Relaxed structures from a DFT study of interstitial O at the Σ5 (310)[001] symmetric tilt grain boundary in θ-CuAl2

They can include metastable forms and reference structures, such as a clean host or a free molecule. Learned potentials proposed many of the starting structures, and made any amorphous part.

A slab (Al112Cu56O), relaxed in r2SCAN with the first 28 atoms held:
169
Lattice="9.5995 0 0 -2.3999 9.4891 0 0 0 38.23" pbc="T T F"
Cu -1.171 4.779 16.171
Cu 1.175 4.779 16.171
Cu 3.628 4.779 16.171
Cu 5.974 4.779 16.171
Al 2.402 2.585 16.505
Al 7.201 2.585 16.505
Al 0.002 8.845 16.641
Al 4.801 8.845 16.641
Al 0.002 6.408 18.136
Al 4.801 6.408 18.136
Cu 1.198 1.093 18.152
Cu 3.605 1.093 18.152
Cu 5.998 1.093 18.152
Cu 8.405 1.093 18.152
Al 0.002 3.423 18.158
Al 4.801 3.423 18.158
Al 2.402 5.254 18.166
Al 7.201 5.254 18.166
Al 2.402 8.339 18.163
Al 7.201 8.339 18.163
Al 0.002 8.835 19.67
Al 4.801 8.835 19.67
Al 2.402 2.576 19.808
Al 7.201 2.576 19.808
Cu -1.171 4.767 20.154
Cu 1.176 4.767 20.154
Cu 3.628 4.767 20.154
Cu 5.975 4.767 20.154
Al 2.414 0.142 6.519
Al 7.213 0.144 6.518
Al 0.014 6.917 6.591
Al 4.814 6.918 6.592
Cu -1.175 4.749 6.793
Cu 1.205 4.75 6.79
Cu 6.004 4.75 6.79
Cu 3.624 4.75 6.793
Al 2.415 8.764 7.141
Al 7.214 8.764 7.14
Al 0.013 2.618 7.184
Al 4.812 2.618 7.183
Al 2.411 3.215 8.348
Al 7.21 3.215 8.348
Al 2.415 6.343 8.288
Al 7.215 6.344 8.287
Cu 1.216 0.98 8.628
Cu 3.606 0.98 8.628
Cu 6.016 0.98 8.628
Cu 8.406 0.98 8.628
Al 0.019 5.066 9.022
Al 4.818 5.066 9.023
Al 0.013 8.248 8.977
Al 4.812 8.25 8.977
Al 0.006 2.604 10.167
Al 4.806 2.604 10.167
Al 2.412 8.931 10.275
Al 7.212 8.931 10.276
Cu -1.189 6.697 10.547
Cu 1.218 6.698 10.547
Cu 3.611 6.698 10.547
Cu 6.018 6.699 10.547
Al 2.413 4.452 10.76
Al 7.212 4.451 10.759
Al 2.408 1.226 10.881
Al 7.207 1.227 10.88
Al 0.008 5.128 12.143
Al 4.808 5.127 12.142
Al 0.009 8.323 12.115
Al 4.809 8.325 12.114
Cu 1.206 2.885 12.401
Cu 3.603 2.886 12.404
Cu 6.006 2.886 12.4
Cu 8.403 2.886 12.403
Al 0.004 0.637 12.689
Al 4.804 0.638 12.687
Al 2.412 6.975 12.778
Al 7.212 6.974 12.778
Al 2.399 4.541 13.943
Al 7.199 4.54 13.943
Al 2.403 1.35 14.064
Al 7.203 1.35 14.064
Cu -1.193 8.602 14.369
Cu 1.201 8.6 14.368
Cu 3.607 8.602 14.369
Cu 6.001 8.6 14.368
Al 0.002 6.339 14.54
Al 4.803 6.339 14.54
Al 0.003 3.156 14.627
Al 4.803 3.156 14.627
Al 0 0.77 15.909
Al 4.799 0.77 15.908
Al 2.402 6.984 15.892
Al 7.202 6.984 15.893
Al 0.002 0.751 20.405
Al 4.801 0.752 20.407
Al 2.401 6.973 20.432
Al 7.201 6.972 20.435
Al 0.006 3.14 21.68
Al 4.802 3.141 21.681
Al 0.003 6.32 21.792
Al 4.801 6.323 21.789
Cu -1.194 8.583 21.956
Cu 1.199 8.582 21.953
Cu 3.607 8.584 21.953
Cu 5.999 8.585 21.955
Al 2.403 1.329 22.246
Al 7.201 1.329 22.246
Al 2.401 4.531 22.383
Al 7.201 4.53 22.382
Al 0.004 0.616 23.636
Al 4.801 0.616 23.631
Al 2.411 6.957 23.56
Al 7.209 6.955 23.563
Cu 1.201 2.86 23.9
Cu 3.6 2.861 23.895
Cu 6.004 2.861 23.9
Cu 8.401 2.862 23.891
Al 0.005 5.108 24.182
Al 4.802 5.11 24.179
Al 0.004 8.29 24.212
Al 4.803 8.306 24.214
Al 2.397 1.21 25.428
Al 7.206 1.224 25.444
Al 2.404 4.43 25.531
Al 7.209 4.434 25.53
Cu -1.183 6.676 25.815
Cu 1.209 6.669 25.813
Cu 3.606 6.684 25.803
Cu 6.006 6.686 25.797
Al 0.001 2.613 26.138
Al 4.795 2.603 26.13
Al 2.401 8.91 26.056
Al 7.211 8.918 26.069
Al 4.796 5.029 27.317
Al 0.007 5.026 27.374
Al 4.803 8.237 27.441
Al 0.024 8.199 27.498
Cu 1.216 0.974 27.687
Cu 3.597 0.963 27.652
Cu 6.009 0.981 27.689
Cu 8.395 0.985 27.68
Al 2.382 3.217 27.933
Al 7.207 3.225 27.931
Al 7.212 6.376 28.034
Al 2.399 6.376 28.069
Al -0.021 2.521 29.249
Al 4.798 2.547 29.216
Al 2.429 8.824 29.197
Al 7.191 8.833 29.184
Cu 5.978 4.77 29.522
Cu 3.593 4.747 29.572
Cu 8.393 4.743 29.62
Cu 1.207 4.725 29.655
Al 4.769 7.022 29.839
Al 2.428 0.622 29.924
Al 0.052 6.942 29.938
Al 7.179 0.75 29.99
Al 2.401 3.001 31.142
Al 7.144 6.366 31.069
Al 7.081 3.234 31.224
Al 2.497 6.313 31.234
Cu -1.207 8.491 31.405
Cu 1.233 8.511 31.441
Cu 5.996 8.543 31.392
Cu 3.576 8.619 31.443
Al 0.035 1.172 31.629
Al 4.652 1.329 31.69
Al -0.024 3.869 31.721
Al 4.726 4.387 31.832
O 3.798 2.856 32.324

A slab (Al112Cu56O), relaxed in r2SCAN with the first 28 atoms held:
169
Lattice="9.5995 0 0 -2.3999 9.4891 0 0 0 38.23" pbc="T T F"
Cu -1.171 4.779 16.171
Cu 1.175 4.779 16.171
Cu 3.628 4.779 16.171
Cu 5.974 4.779 16.171
Al 2.402 2.585 16.505
Al 7.201 2.585 16.505
Al 0.002 8.845 16.641
Al 4.801 8.845 16.641
Al 0.002 6.408 18.136
Al 4.801 6.408 18.136
Cu 1.198 1.093 18.152
Cu 3.605 1.093 18.152
Cu 5.998 1.093 18.152
Cu 8.405 1.093 18.152
Al 0.002 3.423 18.158
Al 4.801 3.423 18.158
Al 2.402 5.254 18.166
Al 7.201 5.254 18.166
Al 2.402 8.339 18.163
Al 7.201 8.339 18.163
Al 0.002 8.835 19.67
Al 4.801 8.835 19.67
Al 2.402 2.576 19.808
Al 7.201 2.576 19.808
Cu -1.171 4.767 20.154
Cu 1.176 4.767 20.154
Cu 3.628 4.767 20.154
Cu 5.975 4.767 20.154
Al 2.417 0.143 6.52
Al 7.217 0.144 6.52
Al 0.015 6.917 6.594
Al 4.817 6.917 6.594
Cu -1.173 4.749 6.793
Cu 1.208 4.75 6.792
Cu 3.627 4.749 6.794
Cu 6.007 4.749 6.79
Al 2.418 8.764 7.141
Al 7.218 8.763 7.143
Al 0.016 2.617 7.185
Al 4.816 2.617 7.184
Al 2.414 3.215 8.349
Al 7.214 3.215 8.349
Al 2.418 6.343 8.288
Al 7.218 6.342 8.289
Cu 1.219 0.98 8.63
Cu 3.609 0.98 8.629
Cu 6.019 0.98 8.63
Cu 8.409 0.979 8.63
Al 0.022 5.065 9.023
Al 4.822 5.065 9.023
Al 0.016 8.249 8.979
Al 4.815 8.249 8.979
Al 0.008 2.604 10.168
Al 4.808 2.604 10.168
Al 2.415 8.931 10.278
Al 7.215 8.931 10.278
Cu -1.186 6.697 10.548
Cu 1.221 6.698 10.548
Cu 3.614 6.697 10.548
Cu 6.021 6.699 10.548
Al 2.415 4.451 10.76
Al 7.215 4.452 10.76
Al 2.41 1.226 10.881
Al 7.21 1.226 10.882
Al 0.011 5.128 12.144
Al 4.811 5.128 12.145
Al 0.011 8.324 12.115
Al 4.811 8.324 12.116
Cu 1.209 2.886 12.401
Cu 3.605 2.886 12.405
Cu 6.008 2.886 12.4
Cu 8.405 2.887 12.404
Al 0.006 0.639 12.69
Al 4.806 0.639 12.69
Al 2.415 6.975 12.779
Al 7.213 6.975 12.778
Al 2.401 4.541 13.942
Al 7.199 4.54 13.943
Al 2.405 1.35 14.066
Al 7.204 1.352 14.065
Cu -1.192 8.602 14.369
Cu 1.202 8.6 14.369
Cu 3.608 8.603 14.369
Cu 6.002 8.601 14.369
Al 0.004 6.34 14.541
Al 4.803 6.34 14.541
Al 0.005 3.156 14.627
Al 4.804 3.155 14.629
Al 0 0.772 15.909
Al 4.8 0.77 15.909
Al 2.403 6.984 15.893
Al 7.202 6.984 15.893
Al 0.001 0.751 20.408
Al 4.802 0.754 20.406
Al 2.403 6.971 20.436
Al 7.198 6.973 20.433
Al 0.004 3.139 21.68
Al 4.803 3.142 21.683
Al 0.002 6.323 21.786
Al 4.802 6.322 21.787
Cu 1.198 8.585 21.95
Cu -1.195 8.584 21.95
Cu 3.606 8.585 21.955
Cu 5.997 8.581 21.956
Al 2.4 1.329 22.245
Al 7.2 1.329 22.242
Al 2.401 4.527 22.382
Al 7.198 4.532 22.386
Al 0.003 0.617 23.632
Al 4.804 0.615 23.632
Al 2.406 6.958 23.552
Al 7.202 6.96 23.56
Cu 1.204 2.857 23.899
Cu 3.602 2.858 23.898
Cu 6 2.857 23.902
Cu 8.397 2.855 23.893
Al -0.004 5.107 24.173
Al 4.8 5.113 24.172
Al 0.001 8.316 24.204
Al 4.797 8.3 24.219
Al 7.198 1.21 25.448
Al 2.401 1.221 25.455
Al 2.403 4.438 25.517
Al 7.199 4.436 25.521
Cu -1.203 6.703 25.791
Cu 1.203 6.697 25.773
Cu 3.609 6.672 25.809
Cu 5.996 6.678 25.823
Al -0.005 2.566 26.129
Al 4.802 2.594 26.144
Al 2.411 8.918 26.064
Al 7.186 8.926 26.067
Al -0.016 5.02 27.235
Al 4.798 5.008 27.368
Al 0.003 8.232 27.433
Al 4.803 8.194 27.518
Cu 1.203 0.968 27.73
Cu 3.583 0.969 27.692
Cu 6.011 0.953 27.704
Cu 8.392 0.962 27.701
Al 2.411 3.197 27.913
Al 7.185 3.188 27.91
Al 2.421 6.373 28.022
Al 7.181 6.396 28.054
Al 2.368 8.816 29.192
Al 7.201 8.841 29.246
Al 0.004 2.544 29.3
Al 4.797 2.475 29.254
Cu 8.397 4.745 29.447
Cu 1.18 4.753 29.394
Cu 3.574 4.694 29.641
Cu 6.004 4.691 29.613
Al -0.006 6.966 29.815
Al 7.176 0.635 30.01
Al 4.743 6.871 29.952
Al 2.367 0.743 30.062
Al 7.386 3.099 31.198
Al 7.193 6.28 31.152
Al 2.244 3.294 31.294
Al 2.273 6.165 31.289
Cu 1.167 8.435 31.39
Cu 3.53 8.396 31.419
Cu 5.969 8.445 31.43
Cu -1.242 8.488 31.442
Al 4.746 1.084 31.627
Al -0.099 1.184 31.666
Al 4.857 3.744 31.67
Al -0.223 4.715 31.736
O 1.487 4.722 32.264

A slab (Al112Cu56O), relaxed in r2SCAN with the first 28 atoms held:
169
Lattice="9.5995 0 0 -2.3999 9.4891 0 0 0 38.23" pbc="T T F"
Cu -1.171 4.779 16.171
Cu 1.175 4.779 16.171
Cu 3.628 4.779 16.171
Cu 5.974 4.779 16.171
Al 2.402 2.585 16.505
Al 7.201 2.585 16.505
Al 0.002 8.845 16.641
Al 4.801 8.845 16.641
Al 0.002 6.408 18.136
Al 4.801 6.408 18.136
Cu 1.198 1.093 18.152
Cu 3.605 1.093 18.152
Cu 5.998 1.093 18.152
Cu 8.405 1.093 18.152
Al 0.002 3.423 18.158
Al 4.801 3.423 18.158
Al 2.402 5.254 18.166
Al 7.201 5.254 18.166
Al 2.402 8.339 18.163
Al 7.201 8.339 18.163
Al 0.002 8.835 19.67
Al 4.801 8.835 19.67
Al 2.402 2.576 19.808
Al 7.201 2.576 19.808
Cu -1.171 4.767 20.154
Cu 1.176 4.767 20.154
Cu 3.628 4.767 20.154
Cu 5.975 4.767 20.154
Al 2.417 0.144 6.519
Al 7.217 0.142 6.52
Al 0.016 6.917 6.592
Al 4.817 6.917 6.593
Cu -1.173 4.749 6.793
Cu 1.207 4.749 6.791
Cu 3.627 4.749 6.793
Cu 6.007 4.748 6.79
Al 2.417 8.764 7.141
Al 7.218 8.763 7.142
Al 0.016 2.617 7.184
Al 4.815 2.616 7.183
Al 2.414 3.214 8.349
Al 7.214 3.214 8.348
Al 2.418 6.343 8.288
Al 7.218 6.342 8.288
Cu 1.218 0.98 8.63
Cu 3.609 0.979 8.63
Cu 6.018 0.98 8.629
Cu 8.409 0.979 8.63
Al 0.021 5.065 9.023
Al 4.821 5.065 9.023
Al 0.015 8.249 8.978
Al 4.815 8.248 8.979
Al 0.008 2.604 10.168
Al 4.808 2.604 10.168
Al 2.415 8.931 10.277
Al 7.215 8.931 10.278
Cu -1.186 6.697 10.548
Cu 1.221 6.698 10.548
Cu 3.614 6.697 10.547
Cu 6.021 6.698 10.548
Al 2.415 4.451 10.759
Al 7.215 4.451 10.759
Al 2.41 1.226 10.881
Al 7.209 1.226 10.882
Al 0.011 5.128 12.144
Al 4.811 5.128 12.144
Al 0.011 8.324 12.116
Al 4.81 8.323 12.116
Cu 1.208 2.886 12.401
Cu 3.605 2.886 12.404
Cu 6.008 2.885 12.4
Cu 8.404 2.887 12.404
Al 0.005 0.639 12.69
Al 4.806 0.638 12.689
Al 2.414 6.975 12.779
Al 7.213 6.975 12.778
Al 2.4 4.54 13.943
Al 7.199 4.54 13.943
Al 2.405 1.35 14.064
Al 7.204 1.351 14.065
Cu -1.193 8.602 14.37
Cu 1.202 8.6 14.369
Cu 3.607 8.603 14.369
Cu 6.002 8.6 14.369
Al 0.003 6.339 14.54
Al 4.803 6.339 14.541
Al 0.004 3.156 14.627
Al 4.804 3.155 14.628
Al 0 0.772 15.909
Al 4.8 0.77 15.909
Al 2.403 6.984 15.893
Al 7.202 6.984 15.892
Al 0.002 0.748 20.408
Al 4.802 0.751 20.406
Al 2.402 6.971 20.435
Al 7.2 6.973 20.434
Al 0.003 3.139 21.679
Al 4.803 3.14 21.679
Al 0 6.323 21.788
Al 4.801 6.321 21.789
Cu -1.194 8.584 21.956
Cu 1.198 8.583 21.951
Cu 3.606 8.584 21.955
Cu 5.997 8.579 21.956
Al 2.4 1.328 22.243
Al 7.2 1.328 22.242
Al 2.401 4.528 22.382
Al 7.199 4.531 22.384
Al 0.002 0.618 23.629
Al 4.803 0.614 23.633
Al 2.408 6.957 23.556
Al 7.205 6.957 23.565
Cu 1.203 2.859 23.898
Cu 3.601 2.858 23.893
Cu 6.001 2.857 23.898
Cu 8.396 2.857 23.893
Al -0.007 5.108 24.177
Al 4.8 5.11 24.176
Al 0.001 8.311 24.212
Al 4.797 8.299 24.218
Al 7.197 1.208 25.444
Al 2.402 1.222 25.451
Al 2.405 4.436 25.518
Al 7.198 4.432 25.527
Cu -1.203 6.695 25.805
Cu 1.2 6.688 25.783
Cu 3.604 6.678 25.807
Cu 5.996 6.677 25.822
Al -0.008 2.569 26.125
Al 4.799 2.592 26.134
Al 2.404 8.918 26.063
Al 7.189 8.923 26.057
Al -0.032 5.012 27.262
Al 4.787 5.009 27.342
Al 0.006 8.226 27.449
Al 4.795 8.201 27.5
Cu 1.204 0.962 27.711
Cu 3.588 0.971 27.691
Cu 6.007 0.966 27.705
Cu 8.39 0.956 27.681
Al 2.412 3.19 27.912
Al 7.195 3.197 27.923
Al 2.41 6.387 28.032
Al 7.191 6.382 28.056
Al 2.361 8.827 29.208
Al 7.187 8.841 29.228
Al 0.002 2.521 29.262
Al 4.79 2.505 29.259
Cu 1.178 4.734 29.395
Cu -1.2 4.741 29.558
Cu 3.57 4.725 29.61
Cu 5.985 4.725 29.563
Al 0.002 6.952 29.843
Al 4.701 6.906 29.95
Al 7.173 0.587 29.98
Al 2.368 0.707 30.029
Al 7.212 3.016 31.087
Al 7.179 6.338 31.057
Al 2.396 3.206 31.23
Al 2.219 6.105 31.325
Cu 1.159 8.425 31.41
Cu 3.504 8.411 31.449
Cu -1.259 8.513 31.424
Cu 5.956 8.465 31.444
Al 4.696 1.139 31.635
Al -0.122 1.216 31.669
Al 4.866 3.895 31.691
Al -0.121 4.061 31.707
O 1.515 4.579 32.217

A slab (Al112Cu56O), relaxed in r2SCAN with the first 28 atoms held:
169
Lattice="9.5995 0 0 -2.3999 9.4891 0 0 0 38.23" pbc="T T F"
Cu -1.171 4.779 16.171
Cu 1.175 4.779 16.171
Cu 3.628 4.779 16.171
Cu 5.974 4.779 16.171
Al 2.402 2.585 16.505
Al 7.201 2.585 16.505
Al 0.002 8.845 16.641
Al 4.801 8.845 16.641
Al 0.002 6.408 18.136
Al 4.801 6.408 18.136
Cu 1.198 1.093 18.152
Cu 3.605 1.093 18.152
Cu 5.998 1.093 18.152
Cu 8.405 1.093 18.152
Al 0.002 3.423 18.158
Al 4.801 3.423 18.158
Al 2.402 5.254 18.166
Al 7.201 5.254 18.166
Al 2.402 8.339 18.163
Al 7.201 8.339 18.163
Al 0.002 8.835 19.67
Al 4.801 8.835 19.67
Al 2.402 2.576 19.808
Al 7.201 2.576 19.808
Cu -1.171 4.767 20.154
Cu 1.176 4.767 20.154
Cu 3.628 4.767 20.154
Cu 5.975 4.767 20.154
Al 2.375 1.502 6.375
Al -0.236 6.851 6.371
Al 4.743 9.39 6.514
Al 4.855 6.772 6.577
Cu 1.172 4.625 6.742
Cu 3.566 4.713 6.798
Cu 6.006 4.68 6.838
Cu 8.412 4.662 6.813
Al 2.076 9.316 6.782
Al -2.158 8.942 6.884
Al -0.026 2.482 7.053
Al 4.77 2.629 7.218
O 1.19 7.731 7.313
Al 2.329 6.377 8.162
Al 7.207 6.388 8.213
Al 7.218 3.109 8.325
Al 2.351 3.271 8.515
Cu 5.978 0.891 8.585
Cu 8.394 0.893 8.557
Cu 1.216 0.959 8.676
Cu 3.58 1.055 8.772
Al 4.821 8.188 8.945
Al 0.078 8.301 8.901
Al 0.024 4.995 9.013
Al 4.784 5.027 9.03
Al -0.023 2.557 10.173
Al 4.827 2.588 10.229
Al 7.2 8.926 10.279
Al 2.419 8.96 10.34
Cu -1.18 6.708 10.464
Cu 1.214 6.71 10.468
Cu 3.597 6.704 10.491
Cu 6.033 6.676 10.508
Al 7.231 4.433 10.72
Al 7.199 1.215 10.85
Al 2.403 4.496 10.85
Al 2.392 1.234 10.953
Al -0.004 5.145 12.116
Al 4.828 5.141 12.125
Al 0.008 8.301 12.103
Al 4.811 8.304 12.093
Cu 1.199 2.896 12.432
Cu 3.604 2.911 12.447
Cu 6.016 2.887 12.412
Cu 8.401 2.885 12.398
Al -0.003 0.64 12.694
Al 4.806 0.658 12.729
Al 2.403 6.971 12.745
Al 7.211 6.966 12.748
Al 7.201 4.544 13.941
Al 2.397 4.563 13.95
Al 2.399 1.343 14.077
Al 7.207 1.348 14.071
Cu -1.195 8.589 14.353
Cu 1.201 8.591 14.366
Cu 3.609 8.592 14.364
Cu 5.999 8.594 14.361
Al 0.005 6.33 14.527
Al 4.809 6.336 14.535
Al -0.002 3.151 14.639
Al 4.808 3.155 14.644
Al 0 0.762 15.907
Al 4.797 0.763 15.907
Al 2.401 6.982 15.89
Al 7.205 6.984 15.891
Al 0 0.744 20.405
Al 4.801 0.748 20.408
Al 2.401 6.97 20.433
Al 7.2 6.971 20.434
Al 0.006 3.138 21.675
Al 4.806 3.14 21.677
Al 0.002 6.319 21.792
Al 4.801 6.319 21.793
Cu -1.193 8.579 21.955
Cu 1.199 8.579 21.957
Cu 3.605 8.579 21.955
Cu 5.998 8.579 21.958
Al 2.403 1.325 22.245
Al 7.202 1.325 22.243
Al 2.4 4.53 22.381
Al 7.2 4.53 22.381
Al 0.006 0.614 23.631
Al 4.805 0.615 23.631
Al 2.407 6.953 23.566
Al 7.207 6.953 23.567
Cu 1.206 2.858 23.894
Cu 3.603 2.861 23.892
Cu 6.007 2.858 23.894
Cu 8.404 2.861 23.891
Al 0.006 5.107 24.183
Al 4.806 5.106 24.184
Al 0.003 8.296 24.218
Al 4.803 8.296 24.218
Al 2.409 1.217 25.435
Al 7.208 1.217 25.433
Al 2.407 4.423 25.536
Al 7.206 4.423 25.535
Cu -1.19 6.672 25.814
Cu 1.208 6.673 25.81
Cu 3.61 6.673 25.815
Cu 6.007 6.673 25.812
Al 0.007 2.6 26.124
Al 4.807 2.6 26.123
Al 2.409 8.913 26.05
Al 7.209 8.912 26.051
Al 0.011 5.011 27.34
Al 4.81 5.01 27.34
Al 0.013 8.227 27.452
Al 4.812 8.227 27.453
Cu 1.215 0.975 27.674
Cu 3.606 0.976 27.671
Cu 6.014 0.976 27.673
Cu 8.406 0.976 27.67
Al 2.408 3.209 27.945
Al 7.207 3.209 27.944
Al 2.406 6.375 28.049
Al 7.207 6.374 28.049
Al 0.007 2.524 29.248
Al 4.807 2.523 29.249
Al 2.411 8.835 29.192
Al 7.211 8.835 29.192
Cu -1.187 4.745 29.591
Cu 1.204 4.745 29.588
Cu 3.613 4.745 29.592
Cu 6.003 4.745 29.589
Al 2.409 0.629 29.933
Al 7.208 0.629 29.933
Al 0.006 6.98 29.866
Al 4.805 6.98 29.867
Al 2.405 6.384 31.034
Al 7.205 6.385 31.032
Al 2.413 3.048 31.091
Al 7.213 3.049 31.091
Cu -1.204 8.518 31.422
Cu 1.216 8.516 31.421
Cu 3.595 8.518 31.422
Cu 6.016 8.517 31.421
Al 0.003 1.197 31.634
Al 4.802 1.195 31.634
Al 0.015 3.912 31.705
Al 4.814 3.911 31.707

A slab (Al112Cu56O), relaxed in r2SCAN with the first 28 atoms held:
169
Lattice="9.5995 0 0 -2.3999 9.4891 0 0 0 38.23" pbc="T T F"
Cu -1.171 4.779 16.171
Cu 1.175 4.779 16.171
Cu 3.628 4.779 16.171
Cu 5.974 4.779 16.171
Al 2.402 2.585 16.505
Al 7.201 2.585 16.505
Al 0.002 8.845 16.641
Al 4.801 8.845 16.641
Al 0.002 6.408 18.136
Al 4.801 6.408 18.136
Cu 1.198 1.093 18.152
Cu 3.605 1.093 18.152
Cu 5.998 1.093 18.152
Cu 8.405 1.093 18.152
Al 0.002 3.423 18.158
Al 4.801 3.423 18.158
Al 2.402 5.254 18.166
Al 7.201 5.254 18.166
Al 2.402 8.339 18.163
Al 7.201 8.339 18.163
Al 0.002 8.835 19.67
Al 4.801 8.835 19.67
Al 2.402 2.576 19.808
Al 7.201 2.576 19.808
Cu -1.171 4.767 20.154
Cu 1.176 4.767 20.154
Cu 3.628 4.767 20.154
Cu 5.975 4.767 20.154
Al 2.414 0.143 6.518
Al 7.215 0.143 6.519
Al 0.015 6.917 6.592
Al 4.816 6.917 6.591
Cu -1.173 4.749 6.793
Cu 1.206 4.75 6.791
Cu 3.626 4.75 6.794
Cu 6.006 4.75 6.791
Al 2.416 8.764 7.141
Al 7.216 8.763 7.142
Al 0.015 2.616 7.182
Al 4.815 2.618 7.185
Al 2.412 3.214 8.349
Al 7.213 3.215 8.349
Al 2.417 6.344 8.288
Al 7.217 6.342 8.288
Cu 1.217 0.979 8.629
Cu 3.608 0.979 8.628
Cu 6.017 0.979 8.629
Cu 8.407 0.979 8.629
Al 0.02 5.066 9.023
Al 4.82 5.066 9.023
Al 0.014 8.249 8.977
Al 4.813 8.248 8.977
Al 0.007 2.604 10.167
Al 4.806 2.604 10.167
Al 2.413 8.931 10.276
Al 7.213 8.931 10.277
Cu -1.187 6.698 10.548
Cu 1.219 6.698 10.548
Cu 3.613 6.697 10.548
Cu 6.019 6.699 10.549
Al 2.414 4.451 10.759
Al 7.213 4.452 10.76
Al 2.409 1.226 10.881
Al 7.208 1.226 10.881
Al 0.009 5.128 12.143
Al 4.809 5.128 12.144
Al 0.01 8.325 12.116
Al 4.809 8.324 12.116
Cu 1.207 2.885 12.4
Cu 3.603 2.886 12.404
Cu 6.007 2.885 12.4
Cu 8.403 2.887 12.404
Al 0.004 0.639 12.69
Al 4.804 0.638 12.689
Al 2.414 6.975 12.778
Al 7.212 6.974 12.779
Al 2.401 4.54 13.942
Al 7.199 4.54 13.942
Al 2.403 1.351 14.065
Al 7.202 1.351 14.064
Cu -1.193 8.602 14.369
Cu 1.201 8.6 14.369
Cu 3.606 8.602 14.369
Cu 6.001 8.6 14.369
Al 0.003 6.339 14.54
Al 4.802 6.339 14.54
Al 0.004 3.156 14.627
Al 4.803 3.155 14.627
Al -0.001 0.771 15.908
Al 4.799 0.771 15.908
Al 2.401 6.985 15.895
Al 7.202 6.984 15.893
Al -0.001 0.755 20.408
Al 4.8 0.754 20.403
Al 2.399 6.974 20.433
Al 7.198 6.974 20.434
Al -0.002 3.14 21.685
Al 4.799 3.141 21.682
Al 0 6.325 21.783
Al 4.801 6.324 21.788
Cu 3.603 8.585 21.948
Cu -1.196 8.586 21.953
Cu 1.195 8.591 21.953
Cu 5.997 8.588 21.955
Al 2.394 1.334 22.245
Al 7.198 1.332 22.247
Al 2.395 4.529 22.383
Al 7.196 4.532 22.382
Al 2.401 6.963 23.547
Al 0.001 0.617 23.639
Al 4.805 0.621 23.629
Al 7.199 6.959 23.551
Cu 1.199 2.86 23.904
Cu 3.593 2.858 23.901
Cu 5.992 2.864 23.892
Cu 8.392 2.863 23.906
Al -0.002 5.113 24.167
Al 4.792 5.112 24.178
Al -0.005 8.333 24.213
Al 4.795 8.302 24.207
Al 7.187 1.214 25.433
Al 2.394 1.231 25.482
Al 2.403 4.444 25.519
Al 7.183 4.449 25.506
Cu -1.207 6.695 25.781
Cu 1.199 6.705 25.767
Cu 3.606 6.686 25.802
Cu 5.991 6.69 25.808
Al -0.003 2.59 26.127
Al 4.798 2.592 26.14
Al 2.412 8.936 26.063
Al 7.201 8.934 26.076
Al 0.003 5.043 27.265
Al 4.807 5.01 27.357
Al 0.003 8.28 27.364
Al 4.82 8.21 27.491
Cu 3.596 0.986 27.746
Cu 6.022 0.962 27.693
Cu 8.394 0.967 27.685
Cu 1.219 1.004 27.778
Al 2.44 3.235 27.916
Al 7.147 3.233 27.88
Al 2.427 6.35 27.995
Al 7.175 6.385 28.035
Al -0.058 2.672 29.073
Al 2.418 8.804 29.19
Al 7.272 8.821 29.224
Al 4.84 2.475 29.288
Cu -1.174 4.802 29.5
Cu 1.206 4.785 29.482
Cu 3.62 4.677 29.629
Cu 6.031 4.678 29.644
Al 0.032 7.047 29.694
Al 4.871 6.899 29.89
Al 7.251 0.66 29.974
Al 2.407 0.72 30.131
Al 2.429 6.387 31.026
Al 7.197 6.25 31.178
O 1.537 1.949 31.262
Al 7.562 3.234 31.296
Cu 3.681 8.445 31.385
Cu 1.253 8.488 31.412
Cu 6.088 8.474 31.415
Al 2.211 3.612 31.462
Cu -1.15 8.348 31.453
Al 4.993 1.072 31.649
Al -0.084 1.182 31.716
Al 4.879 3.711 31.713
Al 0.021 5.264 31.819
